Relaxed structures: R-3c InF3(01-12) on I41/amd TiO2(101)

2 cells of InF3(01-12) on 3 of TiO2(101), with [20-2-1] along [1-3-1]; the film is strained by +0.8% and −1.2% in the plane and +0.4% along its normal. The learned potential PET-MAD placed the film on the substrate, for up to three pairs of terminations. DFT then relaxed up to 6 Å on each side of the interface, with the rest of the substrate held and the rest of the film rigid, and the same atoms of each slab alone.

The interface (60 F, 20 In, 72 O and 36 Ti atoms), relaxed in r2SCAN+rVV10:
188
Lattice="-5.678 -5.1208 0 5.678 -5.1208 0 0 0 53.76" pbc="T T F"
O -0.004 -9.292 7.23
O -1.897 -4.171 7.23
O 1.888 -4.171 7.23
O -1.895 -7.179 7.863
O 1.89 -7.179 7.863
O -0.002 -2.058 7.863
Ti -0.004 -7.681 8.084
Ti -1.896 -2.56 8.084
Ti 1.889 -2.56 8.084
O -3.788 -5.726 8.634
O -0.003 -5.726 8.634
O 3.782 -5.726 8.634
Ti -1.901 -5.349 8.652
Ti 1.884 -5.349 8.652
Ti -0.009 -0.228 8.652
O -0.002 -8.616 9.593
O -1.895 -3.495 9.593
O 1.891 -3.495 9.593
O -1.894 -5.74 10.691
O 1.891 -5.74 10.691
O -0.001 -0.619 10.691
Ti 0.004 -9.104 11.488
Ti -1.888 -3.983 11.488
Ti 1.897 -3.983 11.488
O -3.785 -3.581 11.614
O 0 -3.581 11.614
O 3.785 -3.581 11.614
O 0 -7.223 12.169
O -1.893 -2.102 12.169
O 1.893 -2.102 12.169
Ti -1.893 -6.856 12.315
Ti 1.893 -6.856 12.315
Ti 0 -1.735 12.315
O 0 -10.133 13.049
O -1.893 -5.012 13.049
O 1.893 -5.012 13.049
O -1.893 -7.189 14.22
O 1.893 -7.189 14.22
O 0 -2.068 14.22
Ti -1.893 -5.345 14.953
Ti 1.893 -5.345 14.953
Ti 0 -0.224 14.953
O -3.785 -4.978 15.099
O 0 -4.978 15.099
O 3.785 -4.978 15.099
O 0 -8.622 15.687
O -1.893 -3.501 15.687
O 1.893 -3.501 15.687
Ti -1.893 -8.255 15.833
Ti 1.893 -8.255 15.833
Ti 0 -3.134 15.833
O -1.893 -6.411 16.566
O 1.893 -6.411 16.566
O 0 -1.291 16.566
O -3.785 -3.467 17.737
O 0 -3.467 17.737
O 3.785 -3.467 17.737
Ti -1.893 -6.744 18.471
Ti 1.893 -6.744 18.471
Ti 0 -1.623 18.471
O -3.785 -6.377 18.617
O 0 -6.377 18.617
O 3.785 -6.377 18.617
O 0 -10.021 19.204
O -1.893 -4.9 19.204
O 1.893 -4.9 19.204
Ti -3.785 -4.533 19.35
Ti 0 -4.533 19.35
Ti 3.785 -4.533 19.35
O -1.893 -7.81 20.083
O 1.893 -7.81 20.083
O 0 -2.69 20.083
O -3.785 -4.866 21.255
O 0 -4.866 21.255
O 3.785 -4.866 21.255
Ti -1.893 -8.143 21.988
Ti 1.893 -8.143 21.988
Ti 0 -3.022 21.988
O 0.002 -7.758 22.104
O -1.897 -2.655 22.131
O 1.895 -2.667 22.123
O -1.887 -6.303 22.709
O 1.892 -6.295 22.715
O -0.004 -1.196 22.726
Ti -3.786 -5.922 22.832
Ti 0 -5.914 22.837
Ti 3.783 -5.909 22.848
O -3.842 -4.111 23.578
O -0.02 -4.114 23.588
O 3.86 -4.106 23.602
O -3.736 -6.312 24.709
O 0.025 -6.287 24.797
O 3.73 -6.279 24.766
Ti -3.793 -4.428 25.529
Ti 0.042 -4.387 25.541
O 1.916 -4.128 25.491
O -1.914 -4.013 25.521
Ti 3.8 -4.424 25.567
O 0.007 -9.115 25.653
O 0.017 -2.595 26.22
O -1.875 -7.717 26.321
O 1.872 -7.69 26.349
Ti 0.001 -7.225 26.345
Ti -1.888 -2.195 26.286
Ti 1.912 -2.098 26.32
O -3.858 -5.559 27.022
O 4.017 -5.598 27.147
O -0.166 -5.476 27.173
F 1.925 -3.417 27.835
F -2.016 -3.177 28.034
F 0.233 -7.528 28.543
F -2.457 -6.467 28.972
F 0.103 -2.097 29.096
In 4.52 -5.593 29.245
F 2.549 -6.321 29.271
In -0.652 -5.548 29.291
In 2.077 -8.328 29.438
F -4.909 -4.769 29.602
In 1.964 -2.801 29.752
F 3.758 -3.828 29.984
F 0.86 -4.514 30.192
F -1.983 -4.201 30.265
F 1.592 -7.619 31.318
F -0.939 -6.372 31.258
F -1.188 -1.147 31.266
F 1.746 -2.01 31.579
F 2.481 -4.733 32.622
F -0.376 -9.079 32.707
F -3.197 -4.783 32.703
F -0.367 -3.935 32.713
In -1.403 -5.669 33.2
In 4.26 -5.656 33.239
In 1.421 -8.224 33.283
In 1.421 -3.097 33.319
F -2.47 -7.339 33.852
F 3.208 -7.339 33.852
F 0.357 -6.541 33.872
F 0.357 -1.42 33.872
F 1.144 -9.005 35.163
F -1.751 -4.871 35.157
F 3.927 -4.871 35.157
F 1.144 -3.885 35.163
F -0.97 -7.339 36.451
F -3.807 -6.543 36.461
F 1.871 -6.543 36.461
F -0.97 -2.218 36.451
In 0.807 -8.217 37.059
In -2.031 -5.657 37.062
In 3.647 -5.657 37.062
In 0.807 -3.096 37.059
F -0.249 -9.899 37.654
F -0.249 -4.778 37.654
F -3.1 -3.98 37.674
F 2.578 -3.98 37.674
F 0.47 -7.431 38.959
F -2.313 -6.445 38.964
F 3.365 -6.445 38.964
F 0.47 -2.31 38.959
F -4.426 -4.778 40.252
F 1.252 -4.778 40.252
F -1.585 -3.982 40.263
F 4.093 -3.982 40.263
In 0.191 -8.217 40.863
In -2.65 -5.657 40.86
In 3.028 -5.657 40.86
In 0.191 -3.097 40.863
F 1.967 -7.325 41.456
F -0.875 -6.536 41.473
F 1.967 -2.205 41.456
F -0.875 -1.416 41.473
F -2.928 -4.775 42.704
F 2.75 -4.775 42.704
F -0.091 -8.924 42.827
F -0.091 -3.803 42.827
F -2.214 -7.384 44.117
F 0.771 -6.587 44.085
F -2.214 -2.263 44.117
F 0.771 -1.466 44.085
In -3.178 -5.635 44.549
In 2.5 -5.635 44.549
In -0.37 -8.226 44.796
In -0.37 -3.106 44.796
F -1.451 -4.854 45.255
F 4.227 -4.854 45.255
F -4.266 -4.115 45.349
F 1.412 -4.115 45.349
F -0.595 -7.352 46.523
F -0.595 -2.231 46.523

The strained slab of R-3c InF3(01-12) alone (60 F and 20 In atoms), relaxed in r2SCAN+rVV10:
80
Lattice="-5.678 -5.1208 0 5.678 -5.1208 0 0 0 32" pbc="T T F"
F 2.108 -4.12 6.605
F -2.005 -4.039 7.129
F -2.479 -6.632 7.705
F 3.234 -6.415 7.718
F 0.467 -6.969 7.799
F 0.28 -2.066 7.756
F -4.723 -4.577 8.117
In 2.23 -8.092 8.328
In 2.042 -3.133 8.286
In -0.965 -5.455 8.4
In 4.936 -5.612 8.496
F 3.895 -3.947 8.97
F 0.717 -4.541 9.092
F -2.143 -4.08 9.551
F 1.679 -7.441 10.236
F 1.768 -2.301 10.205
F -1.097 -6.446 10.257
F -1.069 -1.373 10.301
F -0.306 -9.162 11.478
F 2.519 -4.767 11.535
F -0.356 -3.944 11.649
F -3.302 -4.873 11.72
In -1.421 -5.643 12.137
In 1.448 -3.081 12.133
In 1.429 -8.209 12.152
In 4.274 -5.657 12.188
F -2.462 -7.34 12.742
F 3.216 -7.34 12.742
F 0.365 -6.542 12.762
F 0.365 -1.421 12.762
F -1.743 -4.872 14.047
F 3.935 -4.872 14.047
F 1.152 -9.006 14.053
F 1.152 -3.885 14.053
F -0.961 -7.34 15.34
F -0.961 -2.219 15.34
F -3.798 -6.544 15.351
F 1.88 -6.544 15.351
In 0.815 -8.218 15.949
In 0.816 -3.097 15.949
In -2.022 -5.658 15.951
In 3.656 -5.658 15.951
F -0.24 -9.9 16.543
F -0.24 -4.779 16.543
F -3.091 -3.981 16.563
F 2.587 -3.981 16.563
F 0.478 -7.432 17.849
F 0.478 -2.311 17.849
F -2.305 -6.446 17.854
F 3.373 -6.446 17.854
F -4.418 -4.779 19.142
F 1.26 -4.779 19.142
F -1.577 -3.983 19.152
F 4.101 -3.983 19.152
In -2.641 -5.658 19.75
In 3.037 -5.658 19.75
In 0.199 -8.218 19.753
In 0.199 -3.098 19.753
F 1.975 -7.326 20.345
F 1.975 -2.206 20.345
F -0.866 -6.537 20.363
F -0.867 -1.417 20.363
F -2.92 -4.776 21.593
F 2.758 -4.776 21.593
F -0.083 -8.925 21.717
F -0.083 -3.804 21.717
F -2.205 -7.385 23.006
F 0.779 -6.588 22.975
F -2.205 -2.264 23.006
F 0.779 -1.467 22.975
In -3.17 -5.636 23.438
In 2.508 -5.636 23.438
In -0.362 -8.227 23.685
In -0.362 -3.107 23.685
F -1.442 -4.855 24.144
F 4.235 -4.855 24.144
F -4.257 -4.116 24.238
F 1.421 -4.116 24.238
F -0.587 -7.353 25.412
F -0.587 -2.232 25.412
